Relaxed structures: Ag3Cl5

In Ag3Cl5, a fraction x of the Cl atoms was replaced by Br. Every composition used one cell of 8 atoms with 5 of these sites, and the atoms and the lattice relaxed.

Ag3Br2Cl3 (Cm), relaxed in PBEsol (VASP):
{"group": "Cm", "cell": {"a": 11.34, "b": 6.114, "c": 7.934, "beta": 134.21}, "sites": [["Ag", "2a", 0.0054, 0, 0.9945], ["Ag", "2a", 0.0963, 0.5, 0.386], ["Ag", "2a", 0.4003, 0, 0.6089], ["Br", "2a", 0.0933, 0, 0.3901], ["Br", "2a", 0.1986, 0.5, 0.803], ["Cl", "2a", 0.0008, 0.5, 0.996], ["Cl", "2a", 0.3114, 0, 0.2219], ["Cl", "2a", 0.3939, 0.5, 0.5997]]}

Ag3Br3Cl2 (Cm), relaxed in PBEsol (VASP):
{"group": "Cm", "cell": {"a": 11.441, "b": 6.148, "c": 8.134, "beta": 134.53}, "sites": [["Ag", "2a", 0.1026, 0.5, 0.4015], ["Ag", "2a", 0.4008, 0, 0.6026], ["Ag", "2a", 0.4943, 0.5, 0.006], ["Br", "2a", 0.3038, 0, 0.197], ["Br", "2a", 0.4056, 0.5, 0.6148], ["Br", "2a", 0.4984, 0, 0.0029], ["Cl", "2a", 0.109, 0, 0.3977], ["Cl", "2a", 0.1854, 0.5, 0.7773]]}

Ag3Br4Cl (Cm), relaxed in PBEsol (VASP):
{"group": "Cm", "cell": {"a": 11.408, "b": 6.236, "c": 8.15, "beta": 134.16}, "sites": [["Ag", "2a", 0.0072, 0, 0.0007], ["Ag", "2a", 0.0961, 0.5, 0.3942], ["Ag", "2a", 0.3959, 0, 0.5997], ["Br", "2a", 0.0024, 0.5, 0], ["Br", "2a", 0.0916, 0, 0.3875], ["Br", "2a", 0.1956, 0.5, 0.7972], ["Br", "2a", 0.3992, 0.5, 0.599], ["Cl", "2a", 0.312, 0, 0.2217]]}

Ag3Br5 (C2/m), relaxed in PBEsol (VASP):
{"group": "C2/m", "cell": {"a": 11.642, "b": 6.238, "c": 8.223, "beta": 134.26}, "sites": [["Ag", "2a", 0, 0, 0], ["Ag", "4i", 0.1018, 0.5, 0.397], ["Br", "2b", 0, 0.5, 0], ["Br", "4i", 0.0985, 0, 0.3929], ["Br", "4i", 0.1919, 0.5, 0.7912]]}
